Relaxed surfaces of Na4BiNb3O12 (R-3)

Miller indices refer to the conventional cell with roughly a = 10.8 Å, c = 15.6 Å. A slab's termination, or an adsorbate's site, needn't be the most stable one. Unless it was free, the lattice is the bulk crystal's, which may come from another functional.

A (0001) slab (4 Bi, 16 Na, 12 Nb and 48 O atoms), relaxed in r2SCAN:
80
Lattice="10.8413 0 0 -5.4207 9.3889 0 0 0 24.4483" pbc="T T F"
Na 0 0 7.681
Na -2.662 4.651 7.754
Na 2.724 4.758 7.754
Na -0.062 9.369 7.754
O 1.006 1.843 8.504
O 6.477 1.772 8.523
O -1.602 2.795 8.466
O 3.717 2.893 8.523
O 0.62 4.544 8.452
O 6.068 4.723 8.523
O -1.796 6.58 8.452
O 3.801 6.604 8.466
O -4.328 7.596 8.504
O 1.176 7.654 8.452
O 3.322 9.339 8.504
O -2.199 9.378 8.466
Nb 2.671 1.525 9.392
Nb 8.185 1.55 9.392
Bi 0 6.259 9.395
Nb 5.406 6.313 9.392
Nb 0.018 3.08 9.825
Bi 5.421 3.13 9.822
Nb -2.762 7.833 9.825
Nb 2.744 7.864 9.825
O 2.111 0.051 10.736
O 9.742 1.803 10.736
O -0.642 4.68 10.716
O 1.688 6.493 10.716
O 4.409 7.535 10.736
O -1.046 7.605 10.716
O 7.607 0.015 10.759
O 4.257 1.7 10.757
O 1.63 2.794 10.759
O 7.241 2.837 10.757
O 4.764 4.852 10.757
O 7.025 6.58 10.759
Na 0 0 11.838
Na 5.453 0.01 11.822
Na 2.703 4.661 11.822
Na 8.106 4.718 11.822
Na 2.736 1.542 12.626
Na 8.138 1.598 12.626
Na 5.388 6.249 12.626
Na 0 6.259 12.61
O 6.077 1.407 13.692
O 0.642 1.579 13.733
O 3.601 3.423 13.692
O -1.63 3.465 13.689
O 1.1 4.456 13.712
O 6.584 4.559 13.692
O -2.111 6.209 13.712
O 3.235 6.244 13.689
O -4.374 8.043 13.733
O 1.012 8.113 13.712
O -1.605 9.068 13.689
O 3.732 9.156 13.733
Bi 5.421 3.13 14.626
Nb -0.018 3.179 14.623
Nb -2.659 7.815 14.623
Nb 2.677 7.784 14.623
Bi 0 0 15.054
Nb -2.671 4.734 15.056
Nb 2.656 4.709 15.056
Nb 0.015 9.335 15.056
O 4.773 1.536 15.925
O 7.125 3.366 15.925
O -1.006 4.417 15.945
O 4.364 4.487 15.925
O 2.099 6.309 15.945
O -1.093 8.052 15.945
O -0.62 1.716 15.996
O 1.602 3.464 15.983
O -3.221 6.27 15.983
O 4.245 7.994 15.996
O 1.62 9.044 15.983
O -3.625 9.068 15.996
Na 8.117 1.501 16.694
Na 2.662 1.608 16.694
Na 5.483 6.279 16.694
Na 0 6.259 16.767
